Relaxed surfaces of BaPt3 (R-3m)

Miller indices refer to the conventional cell with roughly a = 4.5 Å, c = 15.9 Å. A slab's termination, or an adsorbate's site, needn't be the most stable one. Unless it was free, the lattice is the bulk crystal's, which may come from another functional.

A (0001) slab (6 Ba and 18 Pt atoms), relaxed in r2SCAN:
24
Lattice="4.5757 0 0 0 7.9253 0 0 0 32.0998" pbc="T T F"
Ba 0 7.84 8.329
Pt 2.288 6.549 10.349
Pt 0 2.573 10.363
Pt 2.288 3.917 10.614
Pt 0 5.223 10.589
Pt 2.288 1.281 10.703
Pt 0 7.872 11.077
Ba 0 2.692 13.297
Ba 2.288 6.542 13.346
Pt 2.288 1.316 15.794
Pt 0 5.284 15.82
Pt 0 0 16.05
Pt 2.288 3.963 16.05
Pt 0 2.641 16.28
Pt 2.288 6.609 16.306
Ba 2.288 1.383 18.754
Ba 0 5.234 18.803
Pt 0 0.053 21.023
Pt 2.288 6.644 21.397
Pt 0 2.702 21.511
Pt 2.288 4.008 21.486
Pt 0 5.352 21.737
Pt 2.288 1.376 21.751
Ba 0 0.086 23.771

A (0001) slab (3 Ba and 9 Pt atoms), relaxed in r2SCAN with the first 4 atoms held:
12
Lattice="4.5757 0 0 -2.2878 3.9627 0 0 0 29.6338" pbc="T T F"
Ba 0 2.642 13.333
Pt 2.288 1.321 15.799
Pt 0 0 16.05
Pt 0 2.642 16.301
Ba 0 0 8.178
Pt 0 2.642 10.277
Pt 2.288 1.321 10.532
Pt 0 0 10.979
Ba 2.288 1.321 18.859
Pt 0 0 21.331
Pt 0 2.642 21.333
Pt 2.288 1.321 21.768

A (10-17) slab (14 Ba and 42 Pt atoms), relaxed in r2SCAN:
56
Lattice="9.1514 0 0 -2.2878 10.7244 0 0 0 29.8531" pbc="T T F"
Ba 6.872 9.108 7.48
Pt 0.016 5.715 8.868
Pt 4.562 5.722 8.863
Pt 6.866 6.809 9.347
Pt 2.288 6.919 9.266
Pt 0.01 8.32 9.439
Pt 4.569 8.323 9.438
Ba 6.848 3.541 9.906
Ba 2.299 3.606 9.917
Pt 2.289 9.403 10.277
Pt 6.865 9.341 10.43
Pt 0.004 10.537 10.839
Pt 4.574 10.538 10.839
Pt 0.001 1.107 11.307
Pt 4.576 1.108 11.296
Ba 0.061 6.801 11.977
Ba 4.516 6.805 11.977
Pt 2.289 1.944 12.405
Pt 6.863 1.94 12.416
Pt 0 3.164 12.942
Pt 4.576 3.167 12.943
Pt 2.288 4.409 13.433
Pt 6.864 4.406 13.439
Ba 2.29 10.248 13.801
Ba 6.861 10.285 13.852
Pt -0.001 5.29 14.542
Pt 4.577 5.293 14.542
Pt 2.287 6.597 14.924
Pt 6.865 6.594 14.929
Pt 0.001 7.901 15.311
Pt 4.574 7.898 15.311
Ba 2.29 2.905 16.001
Ba 6.861 2.943 16.052
Pt 2.287 8.785 16.414
Pt 6.864 8.782 16.42
Pt 0 10.027 16.911
Pt 4.575 10.024 16.91
Pt -0.002 0.523 17.448
Pt 4.576 0.526 17.438
Ba -0.061 6.39 17.876
Ba 4.635 6.385 17.876
Pt 2.287 1.359 18.546
Pt 6.863 1.359 18.557
Pt -0.004 2.654 19.014
Pt 4.578 2.653 19.014
Pt 2.287 3.85 19.424
Pt 6.863 3.788 19.576
Ba 2.304 9.65 19.947
Ba 6.852 9.585 19.936
Pt -0.01 4.871 20.414
Pt 4.582 4.868 20.415
Pt 2.286 6.382 20.506
Pt 6.863 6.272 20.587
Pt -0.016 7.476 20.985
Pt 4.589 7.469 20.99
Ba 2.279 4.083 22.373

A (10-14) slab (5 Ba and 15 Pt atoms), relaxed in r2SCAN:
20
Lattice="4.5757 0 0 0 7.5787 0 0 0 28.708" pbc="T T F"
Pt 0 1.825 8.242
Ba 2.288 7.065 8.683
Pt 2.288 2.86 8.938
Pt 0 4.212 9.436
Pt 2.288 4.828 10.713
Ba 0 2.047 11.49
Pt 0 5.901 11.458
Pt 2.288 6.968 12.287
Pt 0 7.505 13.587
Pt 2.288 1.027 14.354
Ba 2.288 4.816 14.354
Pt 0 2.127 15.121
Pt 2.288 2.664 16.421
Ba 0 0.007 17.218
Pt 0 3.731 17.25
Pt 2.288 4.804 17.995
Pt 0 5.421 19.272
Pt 2.288 6.772 19.77
Ba 2.288 2.567 20.025
Pt 0 0.228 20.466

A (01-18) slab (14 Ba and 42 Pt atoms), relaxed in r2SCAN:
56
Lattice="9.1514 0 0 0 11.8821 0 0 0 28.4839" pbc="T T F"
Ba 4.689 10.721 7.814
Pt 0.003 3.957 8.524
Pt 0.004 1.24 8.941
Pt 2.255 2.679 8.9
Pt 6.906 2.675 8.89
Pt 4.581 1.545 8.978
Pt 2.3 0.222 9.783
Pt 6.866 0.224 9.801
Ba 2.126 5.839 9.858
Ba 6.999 5.816 9.86
Pt 0.004 10.874 10.274
Pt 4.576 11.036 10.637
Pt 2.299 9.625 10.664
Pt 6.859 9.624 10.685
Pt 0.003 8.55 11.496
Pt 4.578 8.559 11.516
Ba 0.005 2.497 11.556
Ba 4.561 2.492 11.686
Pt 2.286 7.503 12.296
Pt 6.871 7.487 12.283
Pt 0.001 6.096 12.522
Pt 4.575 6.107 12.482
Pt 2.291 5.045 13.337
Pt 6.862 5.043 13.341
Ba 6.908 10.931 13.337
Ba 2.225 10.952 13.302
Pt 4.578 4.017 14.196
Pt 9.149 3.974 14.152
Pt 6.861 2.532 14.288
Pt 2.29 2.575 14.332
Pt 4.578 1.506 15.143
Pt 9.148 1.504 15.147
Ba 4.531 7.5 15.146
Ba 0.063 7.479 15.182
Pt 6.864 0.441 16.002
Pt 2.287 0.452 15.962
Pt 0.002 10.928 16.188
Pt 4.568 10.944 16.2
Ba 6.878 4.057 16.798
Ba 2.283 4.052 16.928
Pt 2.284 9.881 16.988
Pt 6.861 9.872 16.968
Pt 6.864 7.395 17.847
Pt 4.58 8.807 17.799
Pt 9.14 8.806 17.82
Pt 2.284 7.557 18.209
Ba 0.162 0.71 18.626
Ba 4.44 0.733 18.624
Pt 4.573 6.324 18.683
Pt 9.139 6.327 18.701
Pt 6.858 5.004 19.506
Pt 2.284 5.309 19.543
Pt 0.033 3.87 19.584
Pt 4.533 3.874 19.594
Pt 2.285 2.591 19.96
Ba 6.75 7.71 20.67
